Relaxed structures from a DFT study of N at the asymmetric 52.2° grain boundary (3 -4 0)/(2 -11 10) (Σ75) in fcc Ir

They can include metastable forms and reference structures, such as a clean host or a free molecule. Learned potentials proposed many of the starting structures, and made any amorphous part.

The guest in the perfect crystal (Ir143N), relaxed in r2SCAN:
144
Lattice="14.1274 0 0 0.2616 14.1249 0 6.5404 -7.186 10.255" pbc="T T T"
Ir 9.158 12.649 0.145
Ir 11.802 13.393 0.073
Ir 6.551 11.915 0.214
Ir 3.926 11.178 0.288
Ir 12.818 9.709 0.429
Ir 1.293 10.461 0.355
Ir 10.205 8.97 0.501
Ir 4.97 7.492 0.642
Ir 7.585 8.227 0.57
Ir 2.35 6.758 0.715
Ir 13.862 6.018 0.785
Ir 8.622 4.551 0.928
Ir 11.245 5.284 0.858
Ir 6.012 3.809 0.999
Ir 3.407 3.084 1.074
Ir 12.266 1.593 1.217
Ir 14.865 2.327 1.184
Ir 9.679 0.859 1.283
Ir 4.441 -0.606 1.423
Ir 7.06 0.129 1.356
Ir 2.086 12.754 1.511
Ir 10.99 11.308 1.636
Ir 13.612 12.066 1.555
Ir 8.369 10.566 1.71
Ir 3.137 9.098 1.849
Ir 5.757 9.833 1.781
Ir 14.646 8.362 1.924
Ir 12.031 7.623 1.997
Ir 9.417 6.889 2.066
Ir 4.178 5.413 2.209
Ir 6.801 6.154 2.153
Ir 15.699 4.694 2.288
Ir 10.458 3.205 2.428
Ir 13.086 3.941 2.351
Ir 7.841 2.466 2.494
Ir 2.603 0.975 2.649
Ir 5.226 1.73 2.565
Ir 14.114 0.237 2.726
Ir 8.894 -1.215 2.848
Ir 11.523 -0.481 2.757
Ir 6.278 -1.95 2.92
Ir 3.926 11.436 2.998
Ir 12.819 9.965 3.136
Ir 15.43 10.7 3.064
Ir 10.198 9.227 3.206
Ir 4.969 7.753 3.346
Ir 7.583 8.494 3.282
Ir 16.484 7.03 3.426
Ir 13.865 6.284 3.494
Ir 8.641 4.799 3.625
Ir 11.248 5.547 3.564
Ir 6.015 4.069 3.704
Ir 14.911 2.601 3.84
Ir 3.396 3.333 3.777
Ir 12.295 1.864 3.917
Ir 9.678 1.122 3.989
Ir 4.443 -0.351 4.133
Ir 7.06 0.387 4.058
Ir 15.952 -1.091 4.206
Ir 10.726 -2.556 4.343
Ir 13.339 -1.823 4.276
Ir 8.371 10.832 4.414
Ir 5.743 10.102 4.484
Ir 14.647 8.62 4.634
Ir 17.262 9.352 4.558
Ir 12.034 7.896 4.696
Ir 6.799 6.412 4.839
Ir 9.413 7.151 4.774
Ir 4.185 5.676 4.917
Ir 15.696 4.941 4.991
Ir 10.463 3.465 5.127
Ir 13.078 4.204 5.059
Ir 7.843 2.728 5.203
Ir 16.737 1.257 5.345
Ir 5.229 1.991 5.269
Ir 14.122 0.524 5.419
Ir 11.511 -0.217 5.485
Ir 6.276 -1.686 5.625
Ir 8.898 -0.945 5.55
Ir 17.79 -2.426 5.705
Ir 12.556 -3.899 5.846
Ir 15.18 -3.167 5.776
Ir 10.197 9.489 5.916
Ir 7.586 8.757 5.992
Ir 16.479 7.278 6.13
Ir 4.968 8.02 6.057
Ir 13.863 6.543 6.2
Ir 8.626 5.064 6.336
Ir 11.247 5.806 6.269
Ir 6.016 4.331 6.412
Ir 17.529 3.599 6.485
Ir 12.283 2.133 6.633
Ir 14.911 2.861 6.554
Ir 9.677 1.383 6.695
Ir 18.575 -0.072 6.844
Ir 7.062 0.648 6.765
Ir 15.959 -0.823 6.914
Ir 13.342 -1.561 6.981
Ir 8.112 -3.02 7.116
Ir 10.722 -2.296 7.053
Ir 5.499 -3.77 7.198
Ir 17 -4.503 7.262
Ir 14.644 8.883 7.34
Ir 12.029 8.144 7.409
Ir 6.789 6.651 7.536
Ir 9.408 7.388 7.472
Ir 18.327 5.939 7.642
Ir 15.697 5.2 7.696
Ir 10.467 3.724 7.834
Ir 13.081 4.466 7.765
Ir 7.844 2.991 7.907
Ir 19.359 2.255 7.979
Ir 14.125 0.78 8.108
Ir 16.739 1.518 8.051
Ir 11.509 0.045 8.194
Ir 6.276 -1.431 8.335
Ir 8.889 -0.692 8.261
Ir 17.788 -2.165 8.406
Ir 15.164 -2.899 8.479
Ir 9.949 -4.365 8.615
Ir 12.551 -3.64 8.55
Ir 7.278 -5.131 8.652
Ir 18.805 -5.855 8.761
Ir 16.48 7.538 8.835
Ir 13.863 6.806 8.903
Ir 8.626 5.306 9.036
Ir 11.242 6.075 8.979
Ir 6.027 4.621 9.128
Ir 17.532 3.862 9.193
Ir 12.298 2.384 9.334
Ir 14.911 3.121 9.261
Ir 9.678 1.654 9.402
Ir 18.572 0.176 9.547
Ir 7.06 0.916 9.475
Ir 15.956 -0.56 9.615
Ir 13.339 -1.296 9.688
Ir 8.113 -2.755 9.83
Ir 10.721 -2.033 9.76
Ir 19.594 -3.515 9.903
Ir 14.395 -4.979 10.045
Ir 16.99 -4.246 9.973
Ir 11.782 -5.711 10.115
Ir 9.163 -6.513 10.191
N 7.209 -6.358 10.179
